Relaxed structures from a DFT study of the Σ33 (714)[11-2] symmetric tilt grain boundary in fcc Al

They can include metastable forms and reference structures, such as a clean host or a free molecule. Learned potentials proposed many of the starting structures, and made any amorphous part.

The cleaved cell (Al108), relaxed in r2SCAN with forces of up to 0.10 eV/Å left:
108
Lattice="4.8924 0 0 0 13.2488 0 0 0 40.3932" pbc="T T F"
Al 3.308 10.853 6.438
Al 0.853 11.969 7.064
Al 0.02 3.63 7.389
Al 4.103 8.481 7.558
Al 3.273 13.234 7.828
Al 2.465 4.756 8.004
Al 1.642 9.582 8.271
Al 0.819 1.19 8.39
Al 0.015 6.058 8.654
Al 4.074 10.839 9.084
Al 3.233 2.378 9.215
Al 2.441 7.184 9.39
Al 1.606 12.025 9.771
Al 0.798 3.599 10.008
Al 4.875 8.413 10.244
Al 4.064 0.014 10.5
Al 3.241 4.816 10.701
Al 2.405 9.632 10.972
Al 1.592 1.205 11.192
Al 0.78 6.006 11.446
Al 4.867 10.845 11.743
Al 4.032 2.419 11.955
Al 3.208 7.214 12.168
Al 2.42 12.063 12.476
Al 1.602 3.608 12.733
Al 0.787 8.421 12.95
Al 4.877 0.022 13.225
Al 4.043 4.813 13.441
Al 3.231 9.642 13.67
Al 2.426 1.222 13.971
Al 1.615 6.008 14.205
Al 0.821 10.856 14.455
Al 4.866 2.402 14.698
Al 4.052 7.211 14.88
Al 3.27 12.077 15.194
Al 2.419 3.586 15.487
Al 1.63 8.422 15.674
Al 0.8 0.003 15.967
Al 4.855 4.78 16.145
Al 4.055 9.654 16.317
Al 3.24 1.21 16.774
Al 2.459 5.999 16.943
Al 1.701 10.874 17.166
Al 0.763 2.358 17.468
Al 4.857 7.187 17.545
Al 4.08 12.125 18.005
Al 3.286 3.584 18.255
Al 2.518 8.401 18.386
Al 1.63 13.216 18.712
Al 0.799 4.81 18.761
Al 0.033 9.649 18.817
Al 3.239 5.875 20.047
Al 4.069 1.002 20.075
Al 1.583 2.433 20.08
Al 0.744 7.263 20.078
Al 2.539 10.796 20.083
Al 0.069 9.678 21.332
Al 0.825 4.832 21.394
Al 1.646 13.219 21.426
Al 2.551 8.425 21.756
Al 3.31 3.606 21.871
Al 4.095 12.139 22.144
Al 0.002 7.221 22.622
Al 0.779 2.37 22.684
Al 1.712 10.89 23.009
Al 2.497 6.027 23.197
Al 3.255 1.226 23.379
Al 4.086 9.69 23.843
Al 4.884 4.805 24.001
Al 0.811 0.015 24.178
Al 1.658 8.454 24.482
Al 2.443 3.604 24.655
Al 3.282 12.099 24.962
Al 4.088 7.25 25.271
Al 4.882 2.406 25.431
Al 0.845 10.885 25.743
Al 1.635 6.034 25.931
Al 2.438 1.227 26.164
Al 3.267 9.698 26.511
Al 4.061 4.825 26.687
Al 4.888 0.023 26.937
Al 0.825 8.468 27.199
Al 1.604 3.621 27.412
Al 2.431 12.088 27.723
Al 3.247 7.266 27.94
Al 4.051 2.423 28.157
Al 0.002 10.869 28.495
Al 0.795 6.04 28.659
Al 1.605 1.225 28.924
Al 2.444 9.681 29.241
Al 3.23 4.847 29.394
Al 4.071 0.003 29.675
Al 4.889 8.45 29.904
Al 0.807 3.605 30.159
Al 1.617 12.041 30.548
Al 2.432 7.236 30.618
Al 3.284 2.446 30.849
Al 0.018 5.994 31.338
Al 4.081 10.88 31.326
Al 0.829 1.196 31.652
Al 1.656 9.6 31.939
Al 2.466 4.828 32.094
Al 3.277 0.068 32.356
Al 4.106 8.428 32.573
Al 0.052 3.602 32.965
Al 1.687 7.186 33.337
Al 2.501 2.426 33.482
Al 4.142 6.065 33.955
